Relaxed structures: amorphous SiO2/HfO2 with an oxide layer of 50% La and 50% V

Each slab has the added oxide between SiO2 below and HfO2 above. Learned potentials melted, quenched and relaxed it. DFT then relaxed only its middle, for up to 12 steps.

A slab (Hf24La4O112Si24V4), relaxed in r2SCAN:
168
Lattice="10.5 0 0 0 10.5 0 0 0 30" pbc="T T F"
O 2.104 0.169 5.45
O 1.002 2.716 5.387
O 2.278 7.878 5.409
O 9.487 4.816 5.505
O 1.642 5.239 5.516
O 3.65 2.209 5.653
O 10.461 9.365 5.712
Si 0.465 4.179 5.93
Si 2.14 1.703 6.002
Si 1.547 9.244 5.991
O 4.192 6.049 6.095
Si 2.596 6.413 6.114
O 9.032 7.354 6.095
O 7.857 9.764 6.058
O 6.905 5.936 6.153
O 5.622 3.816 6.251
O 6.033 1.217 6.424
Si 8.516 5.862 6.366
Si 9.152 8.893 6.524
Si 4.952 2.414 6.6
Si 5.515 5.344 6.767
Si 6.982 0.121 7.126
O 0.287 3.91 7.52
O 2.01 1.713 7.638
O 1.738 9.137 7.595
O 2.138 6.531 7.669
O 8.753 5.523 7.93
O 6.092 9.52 7.956
O 8.085 0.843 8.11
O 4.447 2.524 8.151
O 9.304 9.105 8.159
O 5.449 5.414 8.403
O 3.814 0.083 8.518
Si 2.284 7.912 8.491
Si 9.769 4.477 8.62
Si 3.244 1.565 8.68
O 3.886 8.082 8.74
Si 4.805 9.402 8.927
Si 8.829 10.301 9.154
O 9.002 3.43 9.583
O 0.205 5.374 9.654
O 1.56 7.983 9.895
Si 5.744 5.557 9.986
O 6.302 7.113 10.042
O 10.002 0.444 10.055
O 2.654 1.986 10.067
O 7.809 9.626 10.251
O 5.04 9.642 10.524
O 6.976 4.682 10.552
O 9.111 7.184 10.619
V 7.588 7.976 10.846
O 4.438 5.265 10.909
Si 8.283 3.838 11.016
Si 10.23 6.055 11.038
Si 1.665 8.161 11.496
Si 10.44 0.285 11.618
Si 2.503 1.922 11.654
O 9.408 4.852 11.817
O 0.892 6.767 11.938
O 0.762 9.435 11.86
O 0.919 1.576 11.97
O 8.042 2.658 12.022
O 3.158 8.54 12.013
Si 4.283 9.769 11.99
O 3.489 0.734 12.127
O 2.724 3.451 12.118
Si 3.991 4.521 12.33
O 7.25 7.853 12.404
O 9.23 0.287 12.659
O 5.185 3.674 12.927
O 5.402 9.852 13.108
O 3.331 5.672 13.295
La 6.331 1.814 13.576
La 10.348 3.117 13.853
Si 9.135 10.294 14.269
O 2 2.261 14.545
O 9.141 8.719 14.458
O 7.63 0.256 14.716
O 1.048 5.057 14.736
La 6.801 8.483 14.749
O 8.068 3.196 14.775
Si 2.604 5.494 14.759
O 10.272 0.742 14.921
O 3.558 4.323 15.462
O 4.452 1.647 15.647
V 3.08 2.679 15.726
O 2.772 6.737 15.79
O 4.818 9.181 15.916
O 10.194 2.967 16.312
O 6.084 6.825 16.316
V 8.515 3.386 16.428
O 2.19 0.061 16.871
Hf 0.453 0.919 16.875
O 8.374 5.048 16.854
Hf 4.314 7.454 16.942
Hf 4.184 0.115 17.2
O 2.218 2.657 17.225
La 0.203 6.214 17.174
O 7.767 2.328 17.447
O 8.64 7.627 17.382
O 9.497 10.076 17.399
Hf 7.094 6.218 18.149
O 5.473 1.123 18.301
O 4.275 8.943 18.314
O 1.439 7.468 18.478
V 8.599 9.034 18.492
O 4.969 6.463 18.625
O 0.271 1.516 18.788
O 6.369 4.25 18.778
O 0.381 4.489 18.817
O 6.92 8.303 19.009
Hf 6.824 2.119 19.34
Hf 1.81 3.034 19.273
O 8.501 5.832 19.523
O 8.133 0.401 19.573
O 2.971 1.353 19.643
O 3.221 4.311 19.64
O 9.668 8.583 19.648
Hf 5.115 8.235 20.072
Hf 5.028 4.685 20.198
O 8.627 2.893 20.305
Hf 1.152 8.089 20.3
Hf 9.753 1.185 20.448
O 3.08 8.772 20.436
Hf 9.73 4.694 20.458
O 5.672 2.877 20.887
O 0.611 2.876 20.974
O 0.471 6.333 20.998
O 5.55 6.46 21.012
O 5.233 10.03 20.971
O 0.794 10.11 20.968
Hf 3.246 0.189 21.074
O 2.007 1.144 22.619
O 7.255 1.14 22.607
O 2.011 4.642 22.626
O 7.257 4.647 22.61
O 2.008 8.137 22.619
O 7.256 8.139 22.614
O 4.728 1.133 22.808
O 9.983 1.143 22.809
O 4.733 4.636 22.816
O 9.984 4.639 22.813
O 4.731 8.133 22.814
O 9.982 8.141 22.807
Hf 0.601 2.891 23.108
Hf 5.844 2.885 23.091
Hf 0.602 6.39 23.104
Hf 5.85 6.386 23.102
Hf 0.599 9.89 23.099
Hf 5.845 9.885 23.096
Hf 3.264 1.132 24.204
Hf 8.511 1.14 24.193
Hf 3.266 4.633 24.209
Hf 8.511 4.639 24.196
Hf 3.263 8.132 24.205
Hf 8.514 8.14 24.196
O 1.972 2.884 24.583
O 4.415 2.879 24.627
O 7.219 2.892 24.559
O 9.659 2.888 24.629
O 1.971 6.392 24.581
O 4.415 6.381 24.632
O 7.221 6.391 24.575
O 9.661 6.392 24.622
O 1.972 9.889 24.57
O 4.415 9.882 24.629
O 7.219 9.896 24.565
O 9.661 9.89 24.622

A slab (Hf24La4O112Si24V4), relaxed in r2SCAN:
168
Lattice="10.5 0 0 0 10.5 0 0 0 30" pbc="T T F"
O 3.56 4.599 5.302
O 1.228 3.155 5.505
O 5.62 2.829 5.628
O 6.222 5.467 5.556
O 1.014 5.761 5.655
O 0.452 0.403 5.899
Si 5.069 4.354 5.948
O 6.392 0.08 6.013
Si 2.032 4.522 5.954
O 8.871 6.285 5.97
O 6.923 8.059 6.077
O 0.21 8.219 6.16
Si 7.275 6.494 6.311
Si 0.953 1.858 6.466
Si 10.4 6.647 6.456
Si 6.131 1.59 6.58
Si 10.399 9.663 6.832
Si 7.186 9.444 6.892
O 8.786 9.761 7.002
O 2.431 1.623 7.075
O 7.603 1.926 7.139
O 10.278 2.245 7.52
O 4.848 4.446 7.555
O 2.263 4.556 7.566
O 5.017 1.381 7.734
O 8.531 4.134 7.895
O 7.056 6.276 7.903
Si 8.781 2.547 8.027
O 0.083 6.417 8.066
Si 3.51 1.493 8.267
O 0.661 9.747 8.278
O 6.623 9.384 8.427
Si 3.548 4.322 8.524
Si 7.683 5.137 8.833
O 3.064 0.186 9.077
O 3.448 2.837 9.172
Si 0.095 5.525 9.427
O 8.539 2.031 9.504
Si 1.524 10.322 9.478
O 0.26 4.011 9.64
O 3.574 5.34 9.763
O 8.896 5.888 9.81
O 6.643 4.553 9.947
Si 6.862 9.192 10.045
O 0.892 1.181 10.105
O 1.173 6.421 10.292
O 7.839 7.957 10.371
O 1.413 9.193 10.621
O 7.446 0.045 10.731
Si 2.625 6.072 10.85
O 5.485 8.901 10.835
Si 8.09 1.497 10.928
O 3.439 7.383 11.28
Si 8.437 6.774 11.364
Si 6.903 4.164 11.533
Si 0.488 1.591 11.601
O 7.07 2.563 11.608
O 9.403 1.49 11.872
O 8.153 5.14 11.943
Si 4.359 8.541 11.9
O 9.773 7.145 12.138
Si 1.832 9.488 12.138
O 3.417 9.846 12.14
O 1.131 2.932 12.162
O 2.413 5.241 12.248
O 1.088 0.4 12.594
O 7.245 7.211 12.675
O 5.955 4.642 12.779
Si 2.106 3.859 13.027
O 3.514 3.054 13.316
O 1.439 8.488 13.313
O 4.745 8.089 13.401
V 6.98 5.893 13.699
La 0.234 6.465 13.999
O 1.361 4.291 14.396
O 8.386 5.568 14.513
V 3.9 2.276 14.837
O 5.461 1.313 14.882
O 5.896 6.459 15.028
Si 4.944 7.78 14.963
La 0.757 10.175 14.962
O 2.485 1.423 15.173
O 9.112 0.385 15.256
O 5.84 9.059 15.527
O 3.593 7.618 15.842
O 0.595 8.081 15.815
O 3.84 3.439 15.977
V 5.817 0.176 16.157
O 9.267 2.844 16.195
La 1.358 3.352 16.639
V 9.118 1.304 16.682
O 4.431 0.273 17.041
O 7.275 0.588 17.041
O 0.357 0.897 17.028
O 1.111 5.655 17.02
Hf 1.994 7.488 17.044
O 1.931 9.106 18.348
O 9.745 4.026 18.64
La 7.605 5.372 18.596
O 9.129 1.452 18.726
O 2.391 4.06 18.786
O 5.605 4.075 18.777
O 5.577 6.683 18.82
O 2.367 1.259 18.916
O 2.468 6.649 18.924
O 9.592 6.725 18.865
O 5.871 9.411 18.877
O 9.279 9.468 18.855
Hf 0.528 0.078 19.079
O 5.83 1.404 19.073
Hf 4.19 0.211 19.184
Hf 0.619 5.376 19.213
Hf 7.526 0.094 19.298
Hf 4.111 5.294 19.337
Hf 9.38 2.811 20.334
Hf 2.34 2.716 20.422
Hf 5.88 2.856 20.424
O 7.665 3.88 20.389
Hf 2.286 8.027 20.448
Hf 5.841 7.963 20.355
Hf 9.307 8.02 20.386
O 3.943 9.168 20.457
O 0.629 9.192 20.599
O 0.517 1.367 20.728
O 0.648 3.918 20.712
O 7.576 6.683 20.731
O 7.577 9.158 20.712
O 4.054 3.911 20.789
O 4.058 1.387 20.871
O 7.654 1.395 20.882
O 0.655 6.639 20.88
O 4.091 6.635 20.911
O 2.336 2.535 22.527
O 5.839 2.538 22.524
O 9.33 2.541 22.528
O 2.352 7.784 22.52
O 5.846 7.788 22.52
O 9.338 7.789 22.526
O 2.341 0.009 22.716
O 5.845 0.012 22.715
O 9.343 0.011 22.718
O 2.344 5.257 22.719
O 5.844 5.259 22.722
O 9.344 5.263 22.729
Hf 0.592 1.125 23.009
Hf 4.093 1.126 23.004
Hf 7.593 1.13 23.007
Hf 0.597 6.372 23.009
Hf 4.096 6.375 23.006
Hf 7.593 6.378 23.012
Hf 2.342 3.789 24.112
Hf 5.841 3.789 24.112
Hf 9.34 3.79 24.116
Hf 2.347 9.037 24.105
Hf 5.845 9.04 24.104
Hf 9.344 9.042 24.109
O 0.586 2.493 24.482
O 4.091 2.495 24.479
O 7.585 2.497 24.485
O 0.596 4.935 24.542
O 4.09 4.938 24.537
O 7.591 4.94 24.541
O 0.601 7.743 24.476
O 4.1 7.746 24.477
O 7.59 7.748 24.484
O 0.594 10.184 24.535
O 4.094 10.188 24.529
O 7.596 10.191 24.532

A slab (Hf24La4O112Si24V4), relaxed in r2SCAN:
168
Lattice="10.5 0 0 0 10.5 0 0 0 30" pbc="T T F"
O 8.038 7.598 5.367
O 9.515 9.741 5.39
O 1.297 8.131 5.453
O 1.598 0.231 5.617
O 1.614 5.299 5.57
O 8.597 4.931 5.753
O 6.602 9.758 5.846
O 2.584 2.646 5.867
Si 8.099 9.102 5.997
Si 0.568 9.525 5.95
O 4.185 0.449 6.328
Si 8.619 6.443 6.331
Si 1.216 6.733 6.293
Si 2.69 1.112 6.45
O 0.085 3.268 6.365
Si 1.607 3.85 6.375
O 10.165 6.702 6.733
Si 9.147 3.828 6.828
O 7.977 2.748 6.994
Si 5.559 10.349 6.986
O 2.138 6.81 7.629
O 8.351 9.051 7.609
O 0.426 9.484 7.577
O 6.371 1.012 7.733
O 7.773 6.522 7.704
O 2.039 4.202 7.893
O 2.243 1.185 8.019
O 9.152 0.88 8.194
Si 7.746 1.691 8.19
O 5.19 9.317 8.218
O 9.245 4.48 8.337
Si 9.56 9.828 8.364
Si 2.451 5.575 8.641
Si 8.066 5.465 8.884
O 4.051 5.562 8.887
O 6.657 4.666 8.964
Si 2.526 1.167 9.587
O 4.016 0.584 9.824
O 7.494 2.003 9.774
Si 5.291 5.014 9.818
Si 4.893 9.712 9.771
O 9.567 9.346 9.899
O 1.597 5.762 9.976
O 8.653 6.27 10.112
O 1.443 0.211 10.325
O 2.369 2.604 10.327
O 6.356 10.084 10.345
O 4.892 3.622 10.528
O 4.183 8.584 10.683
Si 7.041 0.922 10.918
O 5.718 5.995 11.104
Si 9.208 9.53 11.469
Si 1.519 5.882 11.582
Si 8.996 6.597 11.637
O 8.326 0.361 11.711
O 6.036 1.654 11.918
Si 2.259 2.874 11.938
Si 1.36 0.107 11.954
Si 5.148 2.978 12
O 0.025 6.331 12.004
O 2.549 7.022 12.05
O 8.574 8.122 11.979
O 1.763 4.39 12.176
Si 3.458 8.381 12.158
O 8.054 5.527 12.423
O 2.595 9.729 12.449
O 0.03 9.799 12.351
O 1.349 1.645 12.535
Si 6.397 5.61 12.549
O 3.708 2.715 12.638
O 6.032 4.045 12.858
O 4.405 8.233 13.409
O 6.262 6.352 13.934
La 8.272 3.752 14.525
O 4.65 0.756 14.576
O 7.221 1.818 14.619
O 0.077 4.296 14.627
O 6.659 9.481 14.568
V 6.202 0.521 15.142
Hf 5.449 7.823 15.059
O 1.053 6.85 15.693
O 4.072 6.405 15.838
V 0.131 5.388 15.903
O 8.928 5.904 15.922
O 1.726 9.407 16.05
O 3.722 3.217 16.177
O 9.214 0.464 16.405
La 3.207 0.913 16.401
La 10.007 8.782 16.536
O 8.876 3.183 16.614
O 6.882 7.853 16.569
O 4.386 8.824 16.733
Hf 2.682 7.737 16.768
O 5.93 0.404 16.868
Hf 4.149 4.754 17.169
O 0.924 1.824 17.317
V 9.65 1.839 17.267
O 0.674 4.777 17.346
O 6.165 4.793 17.417
Hf 7.654 6.182 17.564
O 2.859 6.193 18.129
Hf 6.113 9.123 18.098
O 9.042 7.695 18.312
O 1.391 8.481 18.341
O 3.156 0.659 18.796
O 3.042 3.659 18.843
O 9.129 1.724 18.887
O 7.644 10.03 18.883
O 8.704 5.29 18.992
O 6.458 7.182 18.957
Hf 1.451 1.873 19.333
Hf 1.456 5.179 19.351
O 0.436 0.134 19.75
O 0.514 3.501 19.826
O 5.039 9.104 19.927
La 7.485 3.556 19.963
V 0.994 8.792 19.972
O 0.519 6.821 20.102
Hf 8.826 0.094 20.335
O 5.196 2.034 20.344
Hf 8.964 7.024 20.312
O 5.23 5.166 20.381
Hf 4.125 0.377 20.508
Hf 3.976 3.693 20.65
Hf 5.811 7.104 20.814
O 9.914 8.826 20.8
O 2.364 8.993 20.928
O 2.62 1.824 21.048
O 7.846 1.631 21.108
O 2.522 5.111 21.051
O 7.535 5.713 21.123
O 7.485 8.438 21.069
O 3.808 0.053 22.696
O 9.058 0.053 22.701
O 3.806 3.553 22.698
O 9.058 3.553 22.702
O 3.808 7.053 22.695
O 9.06 7.052 22.701
O 1.28 0.053 22.889
O 6.53 0.053 22.893
O 1.278 3.554 22.893
O 6.528 3.551 22.892
O 1.279 7.054 22.892
O 6.532 7.052 22.892
Hf 2.394 1.804 23.18
Hf 7.646 1.803 23.185
Hf 2.393 5.304 23.179
Hf 7.645 5.301 23.183
Hf 2.395 8.803 23.177
Hf 7.646 8.802 23.182
Hf 5.058 0.051 24.282
Hf 10.311 0.051 24.284
Hf 5.057 3.55 24.283
Hf 10.308 3.552 24.287
Hf 5.059 7.052 24.28
Hf 10.309 7.053 24.285
O 0.956 1.801 24.706
O 3.763 1.805 24.655
O 6.205 1.802 24.71
O 9.015 1.805 24.66
O 0.956 5.303 24.707
O 3.762 5.307 24.654
O 6.203 5.301 24.705
O 9.013 5.304 24.659
O 0.957 8.803 24.705
O 3.764 8.806 24.652
O 6.205 8.801 24.705
O 9.014 8.805 24.658

A slab (Hf24La4O112Si24V4), relaxed in r2SCAN:
168
Lattice="10.5 0 0 0 10.5 0 0 0 30" pbc="T T F"
O 3.55 8.438 5.302
O 6.117 7.909 5.363
O 8.722 7.001 5.534
O 0.806 8.001 5.496
O 2.307 5.9 5.743
Si 2.321 7.546 5.924
O 5.354 0.035 5.961
O 6.654 5.325 6.004
Si 4.986 8.916 5.988
Si 7.18 6.887 6.094
O 6.625 2.439 6.365
Si 10.06 7.42 6.4
O 7.717 10.283 6.83
Si 6.469 0.862 6.886
O 0.992 3.598 6.937
Si 6.401 3.985 6.947
Si 1.484 5.181 6.991
O 0.138 6.085 7.161
O 4.889 4.062 7.516
O 2.421 7.739 7.538
O 9.618 8.591 7.452
O 7.299 7.582 7.579
O 4.834 8.659 7.595
Si 8.091 9.01 7.817
O 7.447 4.266 8.146
O 2.571 5.163 8.217
Si 1.266 2.675 8.271
O 0.709 1.144 8.384
Si 3.432 8.661 8.389
O 2.777 10.134 8.381
O 6.251 1.048 8.51
O 2.889 2.609 8.463
Si 3.678 4.028 8.583
Si 1.541 0.046 9.324
O 7.794 9.681 9.26
O 0.597 3.536 9.474
Si 7.643 3.878 9.775
O 0.465 6.276 9.781
Si 7.165 0.673 9.883
O 3.746 8.424 9.936
O 0.856 9.1 9.855
O 7.791 2.301 9.961
O 4.103 4.019 10.093
Si 0.124 4.781 10.356
O 8.992 4.596 10.467
O 2.066 0.85 10.639
Si 0.739 7.65 10.607
O 5.79 0.649 10.844
O 6.48 4.464 10.891
O 4.77 6.422 10.991
Si 4.897 4.84 11.189
O 8.239 0.344 11.255
Si 3.735 7.632 11.314
O 2.091 7.328 11.516
O 9.936 7.621 11.596
O 0.987 4.683 11.769
Si 2.405 1.051 12.205
Si 5.508 1.002 12.379
O 3.822 4.611 12.462
O 3.929 0.749 12.649
O 2.105 2.572 12.717
Si 2.239 4.173 12.717
Si 8.041 0.053 12.774
O 4.082 8.199 12.76
O 6.013 2.473 12.873
O 1.396 0.044 12.966
Si 9.543 7.773 13.124
O 6.503 0.009 13.28
O 8.798 9.209 13.354
O 9.018 1.065 13.644
La 7.889 3.291 13.65
O 8.567 6.666 13.765
O 0.34 8.112 14.015
O 1.958 4.93 14.162
La 2.69 7.38 14.287
Hf 0.052 10.243 14.325
O 10.001 4.447 15.132
O 0.684 1.506 15.223
Si 7.774 6.582 15.214
O 7.328 5.025 15.271
O 6.625 7.657 15.478
O 1.756 9.473 15.506
V 0.957 4.876 15.811
O 8.031 2.254 15.858
O 4.418 5.543 16.047
O 1.095 6.509 16.109
O 2.267 3.477 16.346
O 9.58 9.876 16.262
V 1.701 1.874 16.483
O 8.819 6.832 16.523
O 3.655 8.113 16.471
O 3.059 0.7 16.658
O 6.207 0.128 16.993
Hf 8.114 0.693 16.985
O 5.101 3.023 17.008
V 2.592 9.338 16.973
La 8.52 4.178 17.16
V 4.721 4.672 17.36
O 0.36 4.498 17.547
La 5.829 8.196 17.484
Hf 9.864 8.254 17.489
Hf 4.725 1.206 17.86
O 0.766 1.865 17.867
O 1.305 8.809 17.955
O 6.224 5.351 18.103
O 8.199 9.235 18.269
O 8.395 1.921 18.531
O 3.363 4.979 18.5
O 3.935 9.687 18.496
O 3.146 2.281 18.915
Hf 1.512 3.629 19.006
O 8.602 5.364 19.28
O 5.607 1.516 19.58
O 9.834 7.871 19.576
O 1.215 5.586 19.928
O 5.087 6.845 19.965
O 6.116 9.178 20.055
O 0.014 3.106 20.193
Hf 6.635 5.482 20.164
Hf 8.054 9.052 20.284
Hf 3.432 5.693 20.45
Hf 8.798 2.28 20.464
Hf 9.902 6.098 20.495
Hf 4.137 9.114 20.502
Hf 4.17 2.325 20.63
O 5.122 4.244 20.555
O 3.3 0.376 21.036
O 8.253 0.391 21.018
O 2.663 3.805 21.016
O 7.823 7.137 21.049
O 2.842 7.573 21.021
O 7.744 3.84 21.072
O 4.022 2.146 22.68
O 9.272 2.143 22.679
O 4.023 5.635 22.679
O 9.272 5.64 22.678
O 4.026 9.136 22.674
O 9.278 9.137 22.678
O 1.493 2.138 22.87
O 6.743 2.14 22.873
O 1.494 5.637 22.87
O 6.744 5.638 22.875
O 1.498 9.138 22.877
O 6.749 9.137 22.867
Hf 2.61 0.39 23.16
Hf 7.861 0.39 23.155
Hf 2.613 3.889 23.161
Hf 7.862 3.889 23.161
Hf 2.613 7.387 23.157
Hf 7.864 7.387 23.161
Hf 0.024 2.139 24.264
Hf 5.275 2.138 24.266
Hf 0.026 5.638 24.264
Hf 5.275 5.636 24.267
Hf 0.025 9.137 24.266
Hf 5.278 9.136 24.259
O 3.978 0.391 24.63
O 9.226 0.392 24.632
O 3.979 3.896 24.64
O 9.23 3.896 24.637
O 3.982 7.389 24.629
O 9.232 7.39 24.636
O 1.169 0.39 24.688
O 6.419 0.385 24.68
O 1.173 3.886 24.687
O 6.423 3.885 24.691
O 1.175 7.386 24.687
O 6.425 7.39 24.687

A slab (Hf24La4O112Si24V4), relaxed in r2SCAN:
168
Lattice="10.5 0 0 0 10.5 0 0 0 30" pbc="T T F"
O 10.174 3.996 5.323
O 0.719 6.55 5.391
O 10.313 9.225 5.484
O 7.575 3.194 5.625
O 9.475 1.37 5.715
O 2.319 4.42 5.702
O 6.128 1.006 5.801
Si 9.132 2.937 6.032
O 4.923 3.544 5.976
Si 0.816 5 5.956
Si 0.765 8.012 6.095
O 4.152 6.164 6.244
O 2.261 8.677 6.155
Si 6.217 2.586 6.302
Si 10.264 0.127 6.368
O 5.412 8.695 6.378
Si 3.755 4.588 6.475
O 3.888 0.28 6.555
O 1.303 0.606 6.584
Si 5.433 10.312 6.696
Si 2.505 10.096 6.957
Si 4.936 7.294 7.121
O 9.269 3.171 7.636
O 0.504 5.069 7.554
O 6.242 6.45 7.568
O 0.287 7.834 7.639
O 9.679 10.195 7.831
O 6.409 2.52 7.928
O 3.454 4.271 8.038
O 8.171 8.088 7.989
O 6.099 10.469 8.178
Si 9.75 4.507 8.421
O 4.032 7.667 8.425
Si 9.619 8.668 8.389
O 8.523 5.543 8.547
O 2.544 9.824 8.549
Si 7.463 6.754 8.56
Si 6.594 1.3 8.989
Si 3.236 8.642 9.414
O 8.066 1.218 9.569
Si 3.446 4.029 9.621
O 2.437 2.748 9.93
O 10.408 4.072 9.854
O 9.79 9.011 9.987
O 6.937 6.961 10.078
O 4.983 4.052 10.183
O 5.561 1.336 10.26
O 2.11 7.867 10.279
O 2.426 5.039 10.443
O 4.332 9.194 10.465
Si 1.319 3.79 10.661
Si 8.249 1.736 11.098
O 7.571 3.261 11.095
O 9.747 1.135 11.33
Si 10.079 10.025 11.264
Si 6.042 3.862 11.416
Si 6.824 6.806 11.688
O 1.151 9.868 11.66
Si 1.727 8.328 11.787
Si 5.697 1.192 11.883
O 7.281 0.942 12.148
O 6.24 5.326 12.061
Si 4.547 8.965 12.058
O 1.072 3.354 12.167
O 8.307 6.898 12.34
O 5.802 7.946 12.257
O 5.323 2.72 12.399
O 0.514 7.425 12.388
O 9.221 9.35 12.463
O 4.834 0.013 12.571
O 3.123 8.408 12.639
Si 9.504 7.821 12.929
La 2.237 2.676 13.955
O 9.5 7.761 14.534
O 1.812 4.714 14.763
O 4.79 8.665 14.944
O 7.091 4.125 15.187
O 4.308 2.993 15.319
O 4.985 5.811 15.295
O 1.176 9.351 15.428
V 5.55 4.202 15.737
V 5.536 7.444 15.78
O 7.208 7.44 15.809
V 10.146 8.862 15.838
O 1.924 1.632 16.128
V 1.813 5.413 16.325
O 2.236 7.01 16.297
O 9.411 10.25 16.358
La 3.16 9.319 16.76
La 8.532 5.839 16.875
O 0.233 4.869 17.052
Hf 3.277 2.559 17.196
O 3.044 4.584 17.156
O 10.128 7.736 17.167
O 4.415 0.867 17.385
O 5.738 4.042 17.419
O 5.044 7.815 17.38
La 0.108 0.861 18.328
O 1.641 2.772 18.687
O 1.551 9.363 18.654
O 9.406 2.898 18.917
O 6.822 6.099 18.904
O 4.139 2.718 19.14
O 1.495 6.147 19.055
O 9.441 6.057 19.059
O 4.097 9.446 19.131
O 9.448 9.444 19.115
Hf 5.244 0.791 19.219
Hf 0.343 4.4 19.221
O 4.317 6.066 19.313
Hf 0.248 7.831 19.266
O 6.609 9.816 19.422
O 6.634 2.224 19.549
Hf 5.495 4.378 19.483
Hf 5.457 7.82 19.474
O 1.634 0.846 20.532
Hf 2.717 2.573 20.61
Hf 8.261 2.721 20.578
Hf 2.799 6.107 20.634
Hf 8.1 6.093 20.6
Hf 8.2 9.474 20.613
Hf 2.685 9.607 20.575
O 1.659 4.304 20.796
O 6.967 4.396 20.84
O 1.629 7.903 20.832
O 6.942 7.77 20.857
O 4.208 0.84 21.011
O 9.009 0.864 21.008
O 9.516 4.394 21.038
O 9.472 7.781 21.042
O 4.185 4.306 21.111
O 4.173 7.848 21.1
O 3.009 2.602 22.73
O 8.259 2.604 22.735
O 3 6.088 22.733
O 8.25 6.088 22.735
O 3.007 9.592 22.732
O 8.259 9.592 22.733
O 0.283 2.594 22.925
O 5.534 2.597 22.928
O 0.277 6.09 22.93
O 5.526 6.096 22.934
O 0.283 9.588 22.922
O 5.529 9.593 22.929
Hf 4.419 0.846 23.217
Hf 9.67 0.841 23.215
Hf 4.413 4.344 23.22
Hf 9.66 4.34 23.221
Hf 4.413 7.843 23.221
Hf 9.665 7.839 23.218
Hf 1.75 2.593 24.313
Hf 7.001 2.596 24.317
Hf 1.746 6.088 24.317
Hf 6.997 6.093 24.321
Hf 1.749 9.589 24.313
Hf 6.999 9.593 24.315
O 0.602 0.839 24.74
O 3.041 0.845 24.681
O 5.853 0.845 24.743
O 8.293 0.846 24.682
O 0.595 4.34 24.747
O 3.037 4.342 24.691
O 5.846 4.344 24.749
O 8.287 4.344 24.696
O 0.598 7.842 24.745
O 3.037 7.841 24.688
O 8.29 7.841 24.686
O 5.848 7.848 24.75
